Relaxed point defects in K2S (Fm-3m)

Each is one defect in a periodic cell, named by the atoms that it adds and removes. Nearby atoms may have rearranged, and its site needn't be the most stable one. Unless it was free, the lattice is the bulk crystal's, which may come from another functional.

One interstitial S atom (K32S17, charge -1, atomic moments summing to 0.6 μB), relaxed in r2SCAN+rVV10:
49
Lattice="-7.358 7.358 -7.358 7.358 7.358 -7.358 -7.358 -7.358 -7.358" pbc="T T T"
K -5.533 5.532 -20.238
K -9.183 1.849 -16.562
K -9.184 5.508 -16.565
K -5.526 5.526 -16.585
K -5.497 9.18 -16.563
K -1.859 9.18 -16.562
S -3.67 3.662 -14.89
S -11.035 3.678 -14.745
S -7.357 7.356 -14.738
S -3.679 11.034 -14.729
K -9.183 -1.827 -12.886
K -12.849 1.82 -12.914
K -9.215 1.825 -12.908
K -5.472 5.453 -12.854
K -1.829 9.202 -12.907
K -1.821 12.856 -12.913
K -5.498 1.904 -12.834
K -1.865 1.894 -12.844
K -1.884 5.47 -12.838
S -3.67 -0.151 -11.075
S -11.035 -0.01 -11.059
S -7.557 3.686 -11.05
S -3.679 3.678 -11.06
S 0.201 3.668 -11.068
S 0.001 11.034 -11.059
S -3.687 7.504 -11.044
K -5.471 1.885 -9.282
K -1.885 1.902 -9.266
K -1.859 5.448 -9.286
K -5.491 5.46 -9.274
K -5.534 -5.503 -9.203
K -9.184 -1.829 -9.23
K -5.526 -1.847 -9.21
K 1.857 5.528 -9.208
K 5.493 5.533 -9.203
K 1.826 9.181 -9.233
S -7.357 -0.002 -7.38
S -7.357 7.356 -7.38
S 0.001 7.356 -7.38
S -3.687 3.692 -7.231
K -5.497 -1.825 -5.555
K -1.859 -1.825 -5.554
K 1.827 1.847 -5.552
K 1.825 5.504 -5.555
K -5.53 1.825 -5.532
K -1.83 1.829 -5.535
S -3.679 0.006 -3.702
S 0.001 3.678 -3.702
K -1.822 1.821 -1.881

S in place of one K atom (K31S17, charge +1), relaxed in r2SCAN+rVV10:
48
Lattice="-7.358 7.358 -7.358 7.358 7.358 -7.358 -7.358 -7.358 -7.358" pbc="T T T"
K -5.549 5.907 -20.254
S -7.433 3.7 -18.337
K -5.408 9.049 -16.69
K -1.963 12.735 -16.67
K -1.86 9.186 -16.573
K -5.519 1.861 -16.525
K -5.465 5.418 -16.516
K -1.772 5.398 -16.479
K -13.015 1.687 -16.343
S -0.201 14.468 -14.908
S -0.036 7.469 -14.741
S -3.629 3.617 -14.627
K -1.652 1.675 -13.014
K -1.846 5.556 -12.966
K -1.916 12.771 -12.951
K -5.495 1.767 -12.887
K -5.52 5.479 -12.884
K -5.536 9.124 -12.853
K -1.892 9.225 -12.889
K 1.814 9.469 -12.877
K -9.305 1.688 -12.762
S 0.585 3.569 -11.682
S -7.399 3.606 -11.146
S -3.647 -0.035 -11.006
S -3.652 7.324 -10.998
S 3.666 7.463 -11.044
S -10.9 -0.216 -10.899
K -5.604 5.417 -9.264
K -5.623 -1.792 -9.227
K -1.798 -1.798 -9.245
K -1.875 1.782 -9.177
K -5.542 1.866 -9.239
K 1.902 5.541 -9.228
K -1.851 9.169 -9.2
K 5.495 9.169 -9.216
K -1.935 5.591 -9.109
S -0.039 -0.033 -7.397
S 3.556 3.606 -7.407
S -3.637 3.691 -7.417
S -0.04 7.322 -7.394
S -4.183 -3.729 -6.912
K -5.502 -1.336 -5.573
K -1.815 1.86 -5.51
K -1.806 5.411 -5.452
K 1.826 5.475 -5.525
K -1.842 -1.814 -5.437
S -5.105 -4.724 -5.256
S 0.079 3.612 -3.627

S in place of one K atom (K31S17, charge +3), relaxed in r2SCAN+rVV10:
48
Lattice="-7.358 7.358 -7.358 7.358 7.358 -7.358 -7.358 -7.358 -7.358" pbc="T T T"
S -4.232 8.145 -18.902
S -7.341 3.712 -18.369
K -9.063 5.646 -16.722
K -5.479 1.847 -16.558
K -5.565 5.442 -16.479
S -3.637 3.703 -14.708
S -7.407 7.301 -14.689
S -3.717 10.996 -14.697
K -1.757 1.697 -13.02
K -5.479 -1.844 -12.87
K -8.954 1.805 -12.911
K -5.418 1.823 -12.895
K -1.901 5.582 -12.929
K 1.8 5.809 -12.901
K -1.839 9.228 -12.872
K -1.886 12.82 -12.928
K -5.506 5.507 -12.846
K -5.524 9.178 -12.768
S 1.914 1.99 -12.738
S 0.735 3.216 -11.51
S -7.345 3.63 -11.087
S -7.339 -3.655 -11.003
S -3.638 0.008 -11.014
S -3.643 7.359 -11.004
K -5.563 -1.764 -9.271
K -9.262 5.449 -9.267
K -5.562 5.458 -9.258
K -1.751 9.137 -9.283
K -5.506 1.871 -9.208
K -9.162 1.974 -9.162
K 1.978 5.557 -9.161
K -9.06 -2.006 -9.069
K -1.902 1.788 -9.135
K -1.977 5.629 -9.089
K -5.651 9.053 -9.117
K 1.798 1.818 -8.916
S -7.492 7.211 -7.504
S -7.409 0.03 -7.416
S -3.641 3.712 -7.359
S 0.023 7.306 -7.409
S -4.223 -4.172 -6.576
K -5.652 5.594 -5.664
K -1.747 5.428 -5.582
K -1.839 1.844 -5.49
K -5.523 1.951 -5.539
K -1.805 -1.805 -5.388
S -3.714 0.022 -3.72
K -1.885 1.789 -1.895

S in place of one K atom (K31S17, charge -3), relaxed in r2SCAN+rVV10:
48
Lattice="-7.358 7.358 -7.358 7.358 7.358 -7.358 -7.358 -7.358 -7.358" pbc="T T T"
K -8.935 5.779 -16.823
K -9.139 1.942 -16.617
K -5.412 5.46 -16.503
S -10.656 4.055 -15.1
S -7.281 7.433 -14.751
S -3.758 10.956 -14.75
S -7.39 0.075 -14.642
S -3.652 3.598 -14.642
K -9.141 5.573 -12.987
K -12.879 -1.226 -12.881
K -9.816 1.837 -12.88
K -5.52 1.836 -12.88
K -1.227 1.838 -12.882
K -5.52 5.516 -12.879
K -1.839 9.195 -12.879
K -9.141 -1.9 -12.774
K -1.9 5.573 -12.774
S -3.651 0.075 -11.118
S -7.39 3.597 -11.119
S 0.078 11.066 -11.119
S -3.76 7.435 -11.01
S -10.656 -0.382 -10.662
S -0.386 4.056 -10.662
K 1.836 1.837 -9.819
K -5.412 -1.786 -9.257
K -5.628 5.458 -9.258
K -5.52 1.838 -9.2
K 1.839 9.194 -9.202
K -9.142 1.73 -9.143
K -1.899 1.943 -9.144
K 1.729 5.57 -9.146
K -8.936 -2.106 -8.938
K -2.105 5.779 -8.938
K -5.52 -5.521 -8.591
S -7.28 -0.034 -7.283
S -3.759 3.707 -7.282
K 5.46 5.459 -5.629
S -5.521 -5.519 -5.526
K -5.522 -2.454 -5.524
K -5.52 1.837 -5.521
K -1.84 1.838 -5.521
K 1.838 1.837 -5.524
K 1.838 5.515 -5.522
S -3.759 -0.034 -3.762
S 0.078 3.597 -3.652
K -2.105 -2.106 -2.107
K -1.9 1.73 -1.902
S -0.383 -0.383 -0.385

S in place of one K atom (K31S17, charge +2, atomic moments summing to 0.6 μB), relaxed in r2SCAN+rVV10:
48
Lattice="-7.358 7.358 -7.358 7.358 7.358 -7.358 -7.358 -7.358 -7.358" pbc="T T T"
K -5.53 5.74 -20.241
S -7.392 3.705 -18.366
K -9.088 5.61 -16.669
K -1.861 1.857 -16.571
K -5.418 9.061 -16.6
K -1.901 12.806 -16.613
K -5.506 1.868 -16.531
K -5.487 5.441 -16.505
K -1.796 5.46 -16.507
K -1.833 9.22 -16.543
S -0.11 14.582 -14.824
S -3.636 3.653 -14.655
S -0.022 7.429 -14.734
K -1.777 1.701 -12.989
K -1.863 5.57 -12.965
K -5.515 1.813 -12.88
K -5.519 5.503 -12.882
K -5.526 9.172 -12.876
K -1.871 9.227 -12.898
K 1.827 9.386 -12.874
K -1.897 12.796 -12.917
K -9.231 1.704 -12.768
S 0.651 3.395 -11.685
S -7.398 3.65 -11.102
S -7.305 -3.706 -10.996
S -3.659 -0.018 -11.007
S -3.652 7.34 -11.016
S 3.686 7.427 -11.028
S -10.95 -0.114 -10.949
K -5.563 5.438 -9.25
K -5.617 -1.787 -9.235
K -5.545 1.868 -9.225
K 1.924 5.568 -9.177
K -1.793 9.152 -9.247
K -1.912 1.782 -9.128
K -1.976 5.623 -9.067
K -5.641 9.058 -9.148
S -0.036 -0.018 -7.381
S 3.607 3.65 -7.401
S -3.663 3.702 -7.38
S -0.023 7.338 -7.392
S -4.241 -3.938 -6.796
K -5.499 -1.414 -5.55
S -5.454 -5.075 -5.548
K -1.819 1.869 -5.501
K -1.794 5.44 -5.482
K 1.832 5.502 -5.522
K -1.807 -1.788 -5.429

S in place of one K atom (K31S17, charge -2, atomic moments summing to 0.6 μB), relaxed in r2SCAN+rVV10:
48
Lattice="-7.358 7.358 -7.358 7.358 7.358 -7.358 -7.358 -7.358 -7.358" pbc="T T T"
K -5.606 6.217 -20.153
K -5.46 9.133 -16.885
K -8.985 5.711 -16.775
K -9.138 1.912 -16.615
K -5.417 5.43 -16.508
S -10.726 3.972 -15.035
S -7.389 0.006 -14.71
S -3.655 3.58 -14.665
S -7.262 7.409 -14.748
S -3.734 10.936 -14.748
K -9.113 5.565 -12.985
K -1.891 12.789 -12.986
K -5.594 1.805 -12.91
K -1.519 1.775 -12.942
K -5.501 5.488 -12.873
K -1.81 9.174 -12.875
K -9.139 -1.899 -12.804
K -9.916 1.923 -12.794
K -1.848 5.524 -12.845
K -5.49 9.163 -12.81
S 1.494 2.18 -12.541
S -3.655 0.052 -11.137
S -7.414 3.596 -11.12
S 0.078 11.087 -11.12
S -3.692 7.368 -11.006
S -0.205 3.878 -10.839
S -10.726 -0.318 -10.745
K -9.392 5.303 -9.415
K -5.418 -1.79 -9.287
K -5.595 5.458 -9.258
K -9.114 1.732 -9.151
K -5.5 1.842 -9.228
K -1.848 1.871 -9.193
K 1.805 5.521 -9.196
K 1.834 9.172 -9.23
K -1.967 5.643 -9.074
K -8.984 -2.057 -9.007
K -5.607 -5.435 -8.51
S -7.654 7.044 -7.675
S -7.263 -0.03 -7.307
S -3.691 3.71 -7.35
K -5.459 -2.162 -5.585
K -5.491 1.91 -5.552
K -1.81 1.84 -5.542
K 1.834 5.485 -5.544
S -3.734 -0.03 -3.781
S 0.079 3.596 -3.63
K -1.892 1.734 -1.927

K in place of one S atom (K33S15, charge +1), relaxed in r2SCAN+rVV10:
48
Lattice="-7.358 7.358 -7.358 7.358 7.358 -7.358 -7.358 -7.358 -7.358" pbc="T T T"
K -9.143 5.551 -16.586
K -5.457 5.524 -16.54
K -5.456 9.196 -16.54
S -7.138 0.003 -14.71
K -3.845 0.003 -14.655
S -3.654 3.522 -14.713
S -10.944 3.709 -14.727
S -7.299 7.36 -14.728
K -9.119 1.824 -12.896
K -5.462 5.528 -12.893
K -1.786 5.511 -12.908
K -9.144 5.554 -12.883
K -5.467 9.187 -12.893
K -1.79 9.209 -12.907
K -12.717 -1.894 -12.82
K -12.721 1.899 -12.82
K -5.587 1.968 -12.762
K -1.723 1.962 -12.773
K -1.721 12.758 -12.781
S -3.649 0.001 -11.218
S -3.591 7.359 -11.065
S 0.053 11.042 -11.051
S -10.942 0.001 -11.009
S -7.322 3.694 -11.031
S 0.053 3.678 -11.047
S 3.695 7.361 -10.905
K -9.137 5.4 -9.334
K 1.779 5.419 -9.312
K -5.387 5.468 -9.252
K -5.379 9.253 -9.252
K 1.787 9.307 -9.317
K -9.145 -1.859 -9.166
K -5.457 -1.822 -9.202
K -5.456 1.826 -9.204
K -1.784 1.81 -9.224
K -9.144 1.852 -9.166
K -1.759 5.538 -9.182
K -1.753 9.181 -9.183
S -7.299 0.001 -7.371
S -3.588 3.654 -7.37
S 3.7 3.836 -7.354
K -5.461 -1.819 -5.537
K -5.465 1.824 -5.54
K -1.791 1.81 -5.52
K -1.758 5.537 -5.537
K 1.774 5.39 -5.402
S 0.037 3.664 -3.671
K -1.76 1.943 -1.966

K in place of one S atom (K33S15, charge +2, atomic moments summing to 0.3 μB), relaxed in r2SCAN+rVV10:
48
Lattice="-7.358 7.358 -7.358 7.358 7.358 -7.358 -7.358 -7.358 -7.358" pbc="T T T"
K -9.144 5.548 -16.556
K -5.451 5.527 -16.531
K -5.452 9.191 -16.53
S -3.642 3.507 -14.721
S -10.956 3.688 -14.72
S -7.297 7.359 -14.721
K -9.099 1.826 -12.895
K -9.142 5.548 -12.886
K -5.451 5.527 -12.913
K -1.784 5.523 -12.908
K -5.453 9.19 -12.91
K -1.787 9.194 -12.91
K -12.69 1.942 -12.781
K -5.594 1.96 -12.761
K -1.796 1.985 -12.734
K -1.8 12.731 -12.735
S -3.644 0.001 -11.212
S 0.05 3.655 -11.066
S 0.051 11.065 -11.068
S -10.958 0.001 -11.035
S -7.308 3.705 -11.017
S -3.599 7.359 -11.049
S 3.714 7.359 -10.87
K -9.158 5.37 -9.349
K -5.335 5.421 -9.302
K 1.761 5.401 -9.321
K -5.333 9.295 -9.298
K 1.764 9.32 -9.323
K -9.144 -1.837 -9.175
K -5.452 -1.809 -9.194
K -9.143 1.835 -9.175
K -5.452 1.81 -9.194
K -1.785 1.815 -9.197
K -1.743 5.535 -9.187
K -1.741 9.187 -9.189
S -7.297 0.001 -7.362
S -3.601 3.674 -7.362
S 3.713 3.851 -7.363
S 0.217 7.36 -7.363
K 3.466 7.36 -7.363
K -5.451 -1.806 -5.531
K -5.452 1.812 -5.531
K -1.788 1.813 -5.526
K -1.743 5.533 -5.536
K -5.339 5.429 -5.432
K 1.761 5.401 -5.403
S 0.05 3.653 -3.658
K -1.794 1.982 -1.988
